Relaxed structures from a DFT study of interstitial Na in HfZrO4 (P-1)

They can include metastable forms and reference structures, such as a clean host or a free molecule. Learned potentials proposed many of the starting structures, and made any amorphous part.

A periodic cell (Hf12NaO48Zr12, charge +1), relaxed in r2SCAN:
73
Lattice="-6.0065 5.1987 -5.2178 -6.0416 -5.2094 -5.2139 -3.3502 0.0228 10.493" pbc="T T T"
O -8.559 -0.886 -7.064
Zr -10.283 0.193 -6.749
Hf -7.407 -2.4 -6.36
O -9.03 1.736 -6.059
Hf -7.207 2.837 -6.13
O -10.925 -1.287 -5.331
O -6.343 -3.945 -5.17
O -11.381 1.269 -5.121
O -6.231 1.279 -5.07
O -8.122 -1.754 -4.439
O -8.079 3.454 -4.372
Hf -9.839 -2.826 -4.131
Hf -9.83 2.376 -4.144
Zr -12.045 -0.229 -3.7
Zr -6.94 -0.235 -3.7
O -8.659 0.872 -3.434
O -5.338 -1.389 -2.759
O -10.47 -1.364 -2.725
O -5.317 3.816 -2.702
O -5.868 -3.855 -2.523
O -5.81 1.325 -2.486
O -10.963 1.354 -2.486
O -12.774 -0.873 -1.77
O -7.652 -0.877 -1.798
O -2.469 -0.92 -1.803
O -7.617 4.329 -1.766
Zr -14.496 0.229 -1.52
Zr -9.382 0.229 -1.511
Zr -4.22 0.191 -1.521
Hf -6.48 -2.39 -1.098
Hf -6.449 2.793 -1.08
O -8.196 -3.46 -0.811
O -8.2 1.743 -0.796
O -3.064 1.735 -0.829
O -10.039 -1.273 -0.121
O -4.891 -1.295 -0.127
O -5.365 1.27 0.114
O -10.55 1.308 0.185
O -12.324 -1.793 0.832
O -7.217 -1.741 0.794
O -7.193 3.45 0.821
Hf -8.929 -2.809 1.083
Hf -8.902 2.39 1.109
Zr -11.168 -0.286 1.502
Zr -6.022 -0.225 1.511
Zr -0.886 -0.204 1.556
O -13.002 0.808 1.727
O -7.781 -4.336 1.786
O -7.762 0.87 1.798
O -2.628 0.871 1.789
Na -11.874 2.393 2.343
O -9.59 -1.357 2.493
O -4.439 -1.362 2.495
O -9.56 3.843 2.539
O -10.091 -3.839 2.721
O -4.939 1.351 2.725
O -10.051 1.375 2.802
O -6.76 -0.874 3.406
Zr -8.472 0.231 3.714
Zr -3.348 0.221 3.705
Hf -5.597 -2.363 4.133
Hf -5.569 2.808 4.118
O -7.344 -3.427 4.392
O -7.299 1.749 4.443
O -9.193 -1.261 5.104
O -4.03 -1.268 5.134
O -9.057 3.975 5.21
O -4.469 1.298 5.327
O -6.43 -1.646 5.974
Hf -8.201 -2.799 6.228
Hf -8.004 2.383 6.389
Zr -5.111 -0.152 6.745
O -6.841 0.887 7.067

A periodic cell (Hf12NaO48Zr12, charge -1), relaxed in r2SCAN:
73
Lattice="-6.0065 5.1987 -5.2178 -6.0416 -5.2094 -5.2139 -3.3502 0.0228 10.493" pbc="T T T"
O -8.441 -0.843 -6.922
Zr -10.225 0.208 -6.69
Hf -7.342 -2.422 -6.239
Hf -7.3 2.782 -6.247
O -9.058 1.735 -5.972
O -10.9 -1.29 -5.281
O -6.28 1.249 -5.084
O -11.383 1.269 -5.061
O -6.262 -3.95 -5.049
O -8.108 -1.777 -4.339
O -8.086 3.452 -4.336
Hf -9.844 -2.822 -4.069
Hf -9.809 2.382 -4.087
Zr -12.042 -0.221 -3.651
Zr -6.924 -0.238 -3.67
O -8.656 0.85 -3.392
O -10.46 -1.353 -2.677
O -5.286 -1.364 -2.691
O -5.31 3.837 -2.661
O -5.798 1.342 -2.46
O -10.959 1.366 -2.468
O -5.85 -3.85 -2.434
O -7.615 -0.872 -1.742
O -2.456 -0.867 -1.711
O -12.72 -0.826 -1.708
O -7.613 4.334 -1.726
Zr -9.377 0.206 -1.464
Zr -4.218 0.222 -1.46
Zr -14.455 0.229 -1.404
Hf -6.465 -2.384 -1.026
Hf -6.436 2.805 -1.039
O -8.183 -3.473 -0.759
O -8.161 1.755 -0.791
O -3.039 1.738 -0.746
O -9.998 -1.289 -0.061
O -4.893 -1.281 -0.05
O -10.475 1.281 0.087
O -5.367 1.276 0.168
O -12.35 -1.76 0.901
O -7.233 -1.737 0.851
O -7.187 3.465 0.856
Hf -8.948 -2.827 1.142
Hf -8.942 2.423 1.089
Zr -11.068 -0.197 1.621
Zr -6.044 -0.23 1.608
Zr -0.896 -0.231 1.579
O -7.8 0.885 1.782
O -2.632 0.867 1.846
O -7.77 -4.33 1.867
O -12.948 0.799 1.869
O -9.511 -1.512 2.619
O -4.416 -1.354 2.568
O -10.34 1.561 2.621
O -9.431 3.889 2.603
O -10.083 -3.903 2.846
O -4.938 1.366 2.793
O -6.759 -0.865 3.481
Zr -8.784 0.268 3.49
Zr -3.347 0.234 3.762
Hf -5.57 -2.394 4.185
Hf -5.603 2.817 4.232
O -7.286 -3.439 4.51
O -7.319 1.8 4.467
O -9.152 -1.275 5.209
O -3.991 -1.264 5.191
O -9.105 3.949 5.225
Na -7.284 -0.147 5.437
O -4.479 1.254 5.422
O -6.261 -1.792 6.163
Hf -8.037 -2.87 6.43
Hf -8.01 2.456 6.378
Zr -4.994 -0.238 6.934
O -6.801 0.912 7.155

A periodic cell (Hf12NaO48Zr12, atomic moments summing to 0.8 μB), relaxed in r2SCAN:
73
Lattice="-6.0065 5.1987 -5.2178 -6.0416 -5.2094 -5.2139 -3.3502 0.0228 10.493" pbc="T T T"
O -8.472 -0.858 -6.945
Zr -10.237 0.202 -6.681
Hf -7.351 -2.414 -6.241
Hf -7.326 2.796 -6.243
O -9.069 1.744 -5.986
O -10.908 -1.291 -5.281
O -11.385 1.268 -5.056
O -6.271 1.257 -5.093
O -6.262 -3.943 -5.047
O -8.103 -1.771 -4.348
O -8.084 3.444 -4.34
Hf -9.841 -2.822 -4.072
Hf -9.814 2.38 -4.085
Zr -12.044 -0.225 -3.652
Zr -6.929 -0.234 -3.672
O -8.66 0.848 -3.396
O -10.462 -1.36 -2.675
O -5.286 -1.35 -2.705
O -5.315 3.844 -2.667
O -5.799 1.349 -2.467
O -10.958 1.36 -2.456
O -5.839 -3.845 -2.435
O -7.614 -0.871 -1.743
O -2.458 -0.858 -1.709
O -12.733 -0.844 -1.71
O -7.612 4.338 -1.726
Zr -9.374 0.202 -1.469
Zr -4.221 0.228 -1.46
Zr -14.45 0.227 -1.398
Hf -6.461 -2.384 -1.029
Hf -6.444 2.807 -1.04
O -8.187 -3.461 -0.754
O -8.176 1.757 -0.791
O -3.037 1.741 -0.746
O -10.021 -1.294 -0.061
O -4.892 -1.28 -0.054
O -10.486 1.267 0.112
O -5.366 1.274 0.163
O -12.365 -1.741 0.881
O -7.221 -1.742 0.861
O -7.191 3.457 0.859
Hf -8.933 -2.823 1.138
Hf -8.937 2.417 1.09
Zr -11.134 -0.217 1.582
Zr -6.029 -0.228 1.596
Zr -0.902 -0.223 1.575
O -7.794 0.877 1.783
O -2.632 0.869 1.847
O -7.773 -4.337 1.864
O -12.941 0.804 1.864
O -9.573 -1.438 2.566
O -4.428 -1.356 2.566
O -9.467 3.863 2.607
O -10.241 1.48 2.679
O -10.051 -3.875 2.847
O -4.938 1.357 2.789
O -6.76 -0.861 3.495
Zr -8.703 0.264 3.536
Zr -3.342 0.231 3.764
Hf -5.563 -2.395 4.192
Hf -5.593 2.806 4.212
O -7.289 -3.433 4.508
O -7.314 1.769 4.472
O -9.142 -1.267 5.188
O -3.985 -1.265 5.191
O -9.112 3.946 5.222
O -4.476 1.259 5.422
Na -7.265 -0.164 5.486
O -6.237 -1.805 6.186
Hf -8.04 -2.862 6.43
Hf -8.033 2.452 6.386
Zr -4.985 -0.217 6.932
O -6.782 0.942 7.163

A periodic cell (Hf12NaO48Zr12, charge +1), relaxed in r2SCAN:
73
Lattice="-6.0065 5.1987 -5.2178 -6.0416 -5.2094 -5.2139 -3.3502 0.0228 10.493" pbc="T T T"
O -8.55 -0.892 -7.011
Zr -10.28 0.173 -6.687
Hf -7.403 -2.407 -6.309
Hf -7.194 2.823 -6.08
O -9.023 1.712 -5.987
O -10.918 -1.299 -5.273
O -6.334 -3.959 -5.122
O -11.377 1.255 -5.069
O -6.219 1.265 -5.026
O -8.109 -1.767 -4.38
O -8.066 3.435 -4.317
Hf -9.832 -2.837 -4.079
Hf -9.822 2.362 -4.089
Zr -12.041 -0.241 -3.647
Zr -6.932 -0.244 -3.645
O -8.647 0.858 -3.374
O -10.461 -1.375 -2.67
O -5.318 -1.406 -2.71
O -5.309 3.804 -2.647
O -5.86 -3.869 -2.472
O -10.955 1.342 -2.437
O -5.8 1.313 -2.434
O -12.759 -0.872 -1.711
O -7.633 -0.885 -1.744
O -2.451 -0.907 -1.731
O -7.606 4.321 -1.714
Zr -14.488 0.215 -1.47
Zr -9.373 0.216 -1.456
Zr -4.212 0.184 -1.463
Hf -6.471 -2.404 -1.042
Hf -6.444 2.778 -1.022
O -8.192 -3.466 -0.764
O -3.063 1.735 -0.783
O -8.19 1.733 -0.744
O -10.029 -1.285 -0.063
O -4.879 -1.306 -0.072
O -10.531 1.287 0.216
O -5.359 1.257 0.167
O -12.31 -1.807 0.895
O -7.205 -1.755 0.853
O -7.184 3.434 0.881
Hf -8.923 -2.814 1.133
Hf -8.903 2.382 1.158
Zr -11.162 -0.284 1.553
Zr -6.018 -0.232 1.562
Zr -0.881 -0.217 1.607
O -7.779 -4.352 1.834
O -12.994 0.791 1.779
O -2.624 0.853 1.837
O -7.766 0.856 1.85
O -9.582 -1.358 2.547
O -4.435 -1.37 2.549
Na -11.97 2.419 2.484
O -9.542 3.84 2.597
O -10.082 -3.842 2.77
O -4.931 1.34 2.779
O -10.066 1.373 2.842
O -6.751 -0.874 3.463
Zr -8.467 0.22 3.762
Zr -3.338 0.209 3.758
Hf -5.587 -2.375 4.187
Hf -5.562 2.798 4.176
O -7.34 -3.431 4.433
O -7.296 1.746 4.487
O -9.182 -1.275 5.157
O -4.019 -1.277 5.188
O -9.051 3.958 5.262
O -4.462 1.283 5.379
O -6.409 -1.672 6.028
Hf -8.195 -2.813 6.263
Hf -7.989 2.371 6.44
Zr -5.099 -0.167 6.797
O -6.835 0.865 7.116

A periodic cell (Hf12NaO48Zr12, charge +1), relaxed in r2SCAN:
73
Lattice="-6.0065 5.1987 -5.2178 -6.0416 -5.2094 -5.2139 -3.3502 0.0228 10.493" pbc="T T T"
O -8.511 -0.846 -6.949
Zr -10.272 0.245 -6.7
Hf -7.395 -2.384 -6.258
Hf -7.374 2.813 -6.279
O -9.084 1.745 -5.974
O -10.936 -1.272 -5.299
O -6.291 -3.94 -5.12
O -11.417 1.28 -5.071
O -6.27 1.276 -5.07
O -8.127 -1.757 -4.364
O -8.111 3.452 -4.382
Hf -9.868 -2.811 -4.093
Hf -9.849 2.392 -4.093
Zr -6.956 -0.212 -3.662
Zr -12.06 -0.22 -3.648
O -8.681 0.879 -3.387
O -5.289 3.881 -2.76
O -10.497 -1.351 -2.665
O -5.36 -1.339 -2.685
O -5.842 -3.835 -2.493
O -5.839 1.374 -2.457
O -10.99 1.353 -2.449
O -2.507 -0.862 -1.78
O -7.62 4.346 -1.761
O -12.834 -0.854 -1.713
O -7.657 -0.854 -1.743
Zr -9.383 0.236 -1.469
Zr -4.252 0.215 -1.474
Hf -6.491 -2.384 -1.058
Hf -6.464 2.832 -1.054
O -8.227 -3.438 -0.801
O -8.192 1.766 -0.768
O -3.071 1.759 -0.79
O -4.914 -1.275 -0.081
O -10.033 -1.262 -0.046
O -5.387 1.287 0.148
O -10.517 1.273 0.181
Na -13.375 -0.199 0.363
O -7.236 -1.737 0.838
O -7.214 3.474 0.849
O -12.273 -1.807 0.959
Hf -8.971 -2.777 1.078
Hf -8.928 2.403 1.116
Zr -0.946 -0.215 1.525
Zr -6.046 -0.211 1.552
Zr -11.029 -0.196 1.689
O -7.818 -4.313 1.783
O -7.779 0.881 1.844
O -2.667 0.868 1.802
O -12.811 0.979 1.932
O -4.464 -1.351 2.529
O -9.602 3.878 2.498
O -9.531 -1.348 2.595
O -10.175 -3.783 2.711
O -10.042 1.384 2.814
O -4.959 1.373 2.758
O -6.754 -0.86 3.484
Zr -8.67 -4.929 3.559
Zr -3.375 0.218 3.729
Zr -8.457 0.244 3.794
Hf -5.622 -2.399 4.174
Hf -5.57 2.822 4.184
O -7.359 -3.476 4.464
O -7.289 1.769 4.498
O -4.045 -1.284 5.132
O -9.151 3.954 5.127
O -9.159 -1.253 5.202
O -4.494 1.277 5.343
O -6.374 -1.725 6.06
Hf -8.098 -2.736 6.384
Hf -8.055 2.348 6.408
Zr -5.195 -0.215 6.736
O -6.925 0.838 7.068

A periodic cell (Hf12NaO48Zr12, atomic moments summing to 0.8 μB), relaxed in r2SCAN:
73
Lattice="-6.0065 5.1987 -5.2178 -6.0416 -5.2094 -5.2139 -3.3502 0.0228 10.493" pbc="T T T"
O -8.408 -0.827 -6.872
Zr -10.27 0.242 -6.667
Hf -7.388 2.794 -6.322
Hf -7.22 -2.431 -6.156
O -9.106 1.773 -5.995
O -10.871 -1.346 -5.313
O -6.323 1.202 -5.154
O -6.227 -3.972 -5.046
O -11.393 1.244 -5.034
O -8.071 3.41 -4.369
O -8.062 -1.818 -4.314
Hf -9.814 -2.872 -4.07
Hf -9.806 2.367 -4.066
Zr -12.025 -0.263 -3.645
Zr -6.914 -0.258 -3.63
Zr -6.888 4.945 -3.648
O -8.664 0.816 -3.393
O -10.447 -1.394 -2.656
O -5.32 -1.404 -2.655
O -5.303 3.794 -2.73
O -5.83 1.347 -2.483
O -5.848 -3.863 -2.443
O -10.958 1.334 -2.427
Na -3.471 2.78 -2.313
O -2.514 -0.881 -1.771
O -12.762 -0.902 -1.719
O -7.619 -0.877 -1.706
O -7.598 4.32 -1.72
Zr -4.274 0.135 -1.461
Zr -14.487 0.202 -1.456
Zr -9.372 0.196 -1.457
Hf -6.475 -2.423 -1.02
Hf -6.465 2.787 -1.043
O -8.191 1.739 -0.767
O -8.203 -3.474 -0.742
O -2.952 1.638 -0.697
O -10.041 -1.3 -0.028
O -4.899 -1.323 -0.037
O -5.354 1.246 0.152
O -10.496 1.255 0.176
O -12.391 -1.774 0.905
O -7.215 -1.778 0.883
O -7.182 3.428 0.868
Hf -8.929 2.386 1.142
Hf -8.933 -2.842 1.16
Zr -11.141 -0.225 1.602
Zr -6.019 -0.244 1.576
O -7.767 0.842 1.825
O -7.766 -4.36 1.856
O -12.882 0.837 1.897
O -2.628 0.826 1.861
O -9.569 3.85 2.544
O -9.54 -1.38 2.581
O -4.432 -1.378 2.563
O -10.082 -3.839 2.818
O -4.935 1.342 2.789
O -10.072 1.364 2.756
O -6.743 -0.889 3.496
Zr -8.5 0.181 3.725
Zr -3.34 0.199 3.764
Hf -5.575 -2.405 4.2
Hf -5.552 2.803 4.208
O -7.307 1.729 4.429
O -7.297 -3.472 4.495
O -9.142 3.901 5.132
O -9.062 -1.287 5.238
O -4.009 -1.289 5.168
O -4.483 1.27 5.404
O -6.305 -1.77 6.121
Hf -8.184 2.341 6.194
Hf -8.019 -2.837 6.426
Zr -5.158 -0.212 6.805
O -6.912 0.888 7.072

A periodic cell (Hf12NaO48Zr12, atomic moments summing to 0.8 μB), relaxed in r2SCAN:
73
Lattice="-6.0065 5.1987 -5.2178 -6.0416 -5.2094 -5.2139 -3.3502 0.0228 10.493" pbc="T T T"
O -8.507 -0.85 -6.992
Zr -10.265 0.214 -6.739
Hf -7.367 -2.398 -6.304
Hf -7.375 2.812 -6.326
O -9.086 1.758 -6.053
O -10.93 -1.28 -5.309
O -6.275 -3.936 -5.102
O -11.388 1.274 -5.107
O -6.233 1.265 -5.133
O -8.105 -1.755 -4.401
O -8.07 3.446 -4.421
Hf -9.816 -2.824 -4.124
Hf -9.821 2.4 -4.143
Zr -12.036 -0.208 -3.678
Zr -6.908 -0.222 -3.713
O -8.653 0.866 -3.456
O -10.426 -1.358 -2.704
O -5.319 -1.354 -2.724
O -5.293 3.841 -2.729
O -5.838 -3.846 -2.494
O -10.957 1.381 -2.521
O -5.827 1.362 -2.492
O -7.63 -0.866 -1.792
O -2.492 -0.856 -1.792
O -7.603 4.327 -1.794
O -12.653 -0.799 -1.684
Zr -9.382 0.203 -1.556
Zr -4.236 0.221 -1.515
Hf -6.465 -2.383 -1.085
Hf -6.44 2.821 -1.074
Hf -11.462 -2.388 -0.962
O -8.182 -3.452 -0.794
O -8.19 1.747 -0.849
O -3.051 1.755 -0.811
O -9.956 -1.266 -0.056
O -4.896 -1.272 -0.115
O -10.545 1.253 0.067
O -5.37 1.29 0.122
O -7.199 -1.735 0.828
O -7.239 3.461 0.839
O -12.3 -1.766 0.889
Hf -9.045 2.373 0.92
Hf -8.908 -2.808 1.132
Zr -6.043 -0.192 1.522
Zr -0.864 -0.234 1.493
Zr -11.154 -0.21 1.573
O -7.762 -4.328 1.829
O -12.9 0.865 1.821
O -7.782 0.924 1.806
O -2.608 0.865 1.784
O -9.564 -1.351 2.546
O -4.445 -1.331 2.477
O -9.577 3.865 2.455
O -10.056 1.403 2.731
O -4.916 1.383 2.748
O -10.099 -3.805 2.756
Na -7.84 2.838 3.026
O -6.755 -0.86 3.422
Zr -8.515 -4.895 3.748
Zr -8.503 0.166 3.748
Zr -3.321 0.23 3.692
Hf -5.614 -2.366 4.111
O -7.329 -3.39 4.438
O -7.164 1.652 4.534
O -4.024 -1.278 5.062
O -9.06 3.896 5.087
O -9.141 -1.282 5.171
O -4.417 1.284 5.367
O -6.311 -1.736 6.054
Hf -8.037 -2.79 6.36
Hf -8.006 2.379 6.358
Zr -5.133 -0.2 6.768
O -6.868 0.878 7.087

A periodic cell (Hf24NaO96Zr24, charge +1), relaxed in r2SCAN:
145
Lattice="4.2063 -10.4216 -5.2528 -4.2767 -10.3946 5.2606 -6.9153 -0.0147 -10.4522" pbc="T T T"
Zr -3.623 -10.671 -14.17
O -2.535 -9.076 -12.985
O -4.336 -11.309 -12.256
O -4.306 -6.099 -12.26
Zr -0.944 -10.226 -11.999
Hf -3.162 -12.814 -11.552
Hf -3.146 -7.614 -11.557
O -4.87 -13.899 -11.251
O -4.861 -8.689 -11.26
O -6.779 -16.908 -10.573
O -6.716 -11.706 -10.556
O -1.588 -11.7 -10.584
O -6.695 -6.496 -10.562
O -6.682 -1.3 -10.557
O -2.035 -9.149 -10.365
O -4.027 -17.277 -9.719
O -3.907 -12.161 -9.65
O -3.886 -6.966 -9.652
Hf -5.798 -18.441 -9.455
Hf -5.629 -13.236 -9.356
Hf -5.612 -8.03 -9.359
Hf -0.483 -8.037 -9.39
Hf -5.606 -2.844 -9.363
Zr -7.879 -15.841 -8.917
Zr -2.71 -15.777 -8.947
Zr -7.829 -10.651 -8.914
Zr -2.724 -10.641 -8.941
Zr -7.823 -5.43 -8.924
Zr -2.698 -5.446 -8.946
O 0.69 -9.543 -8.681
O -4.433 -4.356 -8.659
O -4.439 -14.73 -8.633
O -4.45 -9.543 -8.647
O -6.275 -16.998 -7.958
O -1.135 -11.771 -7.968
O -1.109 -6.576 -7.971
O -6.255 -11.782 -7.938
O -6.245 -6.573 -7.938
O -6.235 -1.379 -7.941
O -6.757 -14.282 -7.71
O -1.631 -14.259 -7.735
O -6.751 -9.063 -7.69
O -1.623 -9.059 -7.741
O -6.733 -3.863 -7.71
O -3.418 -16.517 -7.002
O -8.558 -11.299 -6.986
O -3.44 -11.288 -7.017
O 1.696 -11.292 -7.037
O -8.563 -6.084 -7.027
O -3.417 -6.093 -7.019
Zr -0.044 -10.197 -6.759
Zr -5.164 -15.411 -6.728
Zr -5.167 -10.187 -6.725
Zr -5.141 -4.994 -6.738
Hf -7.397 -12.83 -6.306
Hf -2.27 -12.797 -6.309
Hf -7.4 -7.58 -6.301
Hf -2.249 -7.603 -6.317
Hf -2.141 -17.971 -6.113
O 1.134 -8.668 -6.059
O -3.965 -19.075 -6.042
O -9.123 -13.886 -6.008
O -3.978 -13.889 -6.017
O -9.142 -8.654 -6.038
O -3.987 -8.668 -6.012
O -3.95 -3.469 -6.03
O -5.839 -16.907 -5.329
O -0.645 -16.852 -5.275
O -5.833 -11.697 -5.327
O -0.697 -11.69 -5.345
O -5.835 -6.479 -5.304
O -0.687 -6.487 -5.347
O -6.299 -14.349 -5.096
O -1.177 -14.327 -5.113
O -1.172 -9.137 -5.116
O -6.265 -3.908 -5.101
O -1.146 -3.923 -5.117
O -6.33 -9.111 -5.028
O -3.01 -17.343 -4.358
O -8.141 -12.201 -4.394
O 2.113 -12.165 -4.436
O -3.022 -12.148 -4.415
O 2.129 -6.969 -4.429
O -2.998 -6.942 -4.412
O -2.984 -1.733 -4.423
Hf -4.732 -13.235 -4.123
Hf 0.394 -13.223 -4.144
Hf -4.691 -8.021 -4.107
Hf 0.404 -8.029 -4.143
Hf -4.692 -2.802 -4.132
Zr -1.818 -15.791 -3.657
Zr -6.96 -10.714 -3.708
Zr -1.818 -10.638 -3.702
Zr -1.798 -5.424 -3.705
O -8.783 -9.608 -3.486
O -3.566 -14.731 -3.407
O 1.557 -14.743 -3.442
O -3.549 -9.538 -3.409
O 1.566 -9.549 -3.443
O -3.534 -4.324 -3.422
Na -7.66 -8.008 -2.873
O -0.257 -16.972 -2.704
O -5.372 -11.771 -2.709
O -0.239 -11.771 -2.726
O -5.359 -6.567 -2.679
O -0.223 -6.566 -2.73
O -0.752 -19.464 -2.484
O -5.881 -14.257 -2.474
O -0.743 -14.254 -2.486
O -0.731 -9.054 -2.491
O -0.709 -3.85 -2.498
O -5.838 -9.045 -2.413
O -2.565 -16.461 -1.762
O -7.689 -11.283 -1.783
O -2.54 -11.282 -1.779
O -2.523 -6.074 -1.78
Zr -4.304 -15.379 -1.488
Zr 0.846 -15.387 -1.518
Zr -4.258 -10.182 -1.484
Zr 0.853 -10.187 -1.514
Zr -4.236 -4.956 -1.505
Zr 0.874 -4.989 -1.523
Hf -1.432 -18 -1.096
Hf -6.508 -12.791 -1.057
Hf -1.376 -12.793 -1.066
Hf -1.353 -7.593 -1.076
Hf -1.335 -2.387 -1.084
O -3.101 -13.861 -0.786
O -3.081 -8.651 -0.774
O -3.059 -3.449 -0.796
O -4.944 -11.668 -0.083
O -0.364 -19.558 0.097
O -0.279 -14.337 0.126
O -0.264 -9.13 0.129
O -0.254 -3.924 0.115
O -5.367 -9.1 0.197
O -2.122 -12.147 0.831
O -2.081 -6.95 0.835
Hf -3.846 -13.216 1.112
Hf -3.776 -8.016 1.164
Zr -6.063 -10.622 1.57
O -2.685 -14.733 1.815
O -2.646 -9.548 1.823
O -4.477 -11.758 2.533
Zr -3.382 -10.199 3.734

A periodic cell (Hf12NaO48Zr12, charge +1), relaxed in r2SCAN:
73
Lattice="-6.0065 5.1987 -5.2178 -6.0416 -5.2094 -5.2139 -3.3502 0.0228 10.493" pbc="T T T"
O -8.511 -0.874 -7.013
Zr -10.257 0.204 -6.704
Hf -7.368 -2.394 -6.284
Hf -7.359 2.813 -6.271
O -9.078 1.749 -6.023
O -10.92 -1.287 -5.314
O -6.262 -3.925 -5.081
O -11.394 1.275 -5.082
O -6.268 1.267 -5.139
O -8.105 -1.754 -4.399
O -8.093 3.446 -4.381
Hf -9.844 -2.818 -4.109
Hf -9.829 2.386 -4.111
Zr -12.054 -0.222 -3.682
Zr -6.939 -0.223 -3.7
O -8.666 0.857 -3.428
O -10.474 -1.364 -2.705
O -5.299 -1.339 -2.749
O -5.322 3.854 -2.703
O -5.836 -3.84 -2.469
O -10.962 1.359 -2.475
O -5.814 1.36 -2.508
O -7.626 -0.873 -1.779
O -7.622 4.341 -1.763
O -12.755 -0.863 -1.744
O -2.469 -0.846 -1.745
Zr -9.379 0.204 -1.506
Zr -4.231 0.242 -1.501
Zr -14.459 0.236 -1.432
Hf -6.463 -2.38 -1.068
Hf -6.456 2.815 -1.076
O -8.196 -3.453 -0.779
O -3.036 1.746 -0.775
O -8.187 1.755 -0.816
O -10.055 -1.301 -0.102
O -4.898 -1.276 -0.094
O -10.498 1.26 0.108
O -5.37 1.279 0.127
O -12.386 -1.743 0.826
O -7.222 -1.734 0.831
O -7.201 3.461 0.822
Hf -8.931 -2.809 1.1
Hf -8.934 2.416 1.058
Zr -11.207 -0.231 1.503
Zr -6.021 -0.224 1.55
Zr -0.91 -0.209 1.539
O -7.783 -4.329 1.833
O -12.932 0.826 1.835
O -7.786 0.882 1.763
O -2.635 0.881 1.816
O -4.453 -1.353 2.534
O -9.606 -1.337 2.486
O -9.489 3.844 2.585
O -10.145 1.413 2.69
O -4.948 1.351 2.75
O -10.044 -3.829 2.805
O -6.791 -0.866 3.471
Zr -8.65 0.271 3.543
Zr -3.346 0.232 3.731
Hf -5.587 2.8 4.15
Hf -5.564 -2.396 4.166
O -7.34 1.734 4.429
O -7.284 -3.438 4.486
O -9.127 -1.242 5.124
O -3.989 -1.266 5.156
O -9.125 3.951 5.188
O -4.491 1.264 5.384
Na -7.223 -0.166 5.482
O -6.225 -1.811 6.164
Hf -8.048 -2.847 6.398
Hf -8.068 2.457 6.367
Zr -4.976 -0.203 6.904
O -6.787 0.967 7.127

A periodic cell (Hf12NaO48Zr12, charge +1), relaxed in HSE06:
73
Lattice="-6.0065 5.1987 -5.2178 -6.0416 -5.2094 -5.2139 -3.3502 0.0228 10.493" pbc="T T T"
O -8.572 -0.887 -7.08
Zr -10.282 0.19 -6.748
Hf -7.409 -2.398 -6.359
O -9.033 1.724 -6.057
Hf -7.208 2.84 -6.133
O -10.927 -1.279 -5.335
O -6.338 -3.953 -5.165
O -11.378 1.26 -5.12
O -6.23 1.273 -5.07
O -8.117 -1.742 -4.441
O -8.075 3.467 -4.378
Hf -9.839 -2.827 -4.131
Hf -9.829 2.375 -4.144
Zr -12.046 -0.227 -3.701
Zr -6.943 -0.231 -3.701
O -8.644 0.873 -3.418
O -5.35 -1.377 -2.763
O -10.483 -1.353 -2.727
O -5.329 3.829 -2.704
O -5.856 -3.868 -2.522
O -10.952 1.342 -2.484
O -5.798 1.314 -2.484
O -12.787 -0.873 -1.787
O -7.664 -0.877 -1.816
O -2.486 -0.912 -1.814
O -7.632 4.327 -1.782
Zr -14.493 0.226 -1.523
Zr -9.38 0.225 -1.514
Zr -4.222 0.191 -1.519
Hf -6.482 -2.389 -1.099
Hf -6.451 2.793 -1.08
O -8.2 -3.473 -0.807
O -8.204 1.729 -0.79
O -3.068 1.723 -0.825
O -10.041 -1.262 -0.123
O -4.893 -1.285 -0.13
O -5.364 1.261 0.117
O -10.545 1.296 0.189
O -12.32 -1.781 0.831
O -7.213 -1.728 0.789
O -7.189 3.462 0.817
Hf -8.928 -2.809 1.082
Hf -8.901 2.392 1.111
Zr -11.167 -0.29 1.501
Zr -6.026 -0.221 1.51
Zr -0.89 -0.202 1.56
O -12.986 0.806 1.745
O -7.766 -4.335 1.801
O -7.75 0.873 1.815
O -2.616 0.871 1.806
Na -11.87 2.402 2.342
O -4.454 -1.35 2.492
O -9.603 -1.345 2.491
O -9.571 3.856 2.539
O -10.078 -3.85 2.724
O -4.927 1.338 2.728
O -10.041 1.36 2.804
O -6.774 -0.877 3.388
Zr -8.469 0.228 3.713
Zr -3.347 0.218 3.706
Hf -5.596 -2.363 4.133
Hf -5.57 2.808 4.12
O -7.348 -3.441 4.396
O -7.303 1.736 4.447
O -9.193 -1.254 5.102
O -4.034 -1.259 5.132
O -9.063 3.983 5.207
O -4.467 1.288 5.332
O -6.428 -1.636 5.967
Hf -8.201 -2.8 6.227
Hf -8.002 2.382 6.389
Zr -5.11 -0.151 6.746
O -6.826 0.887 7.084
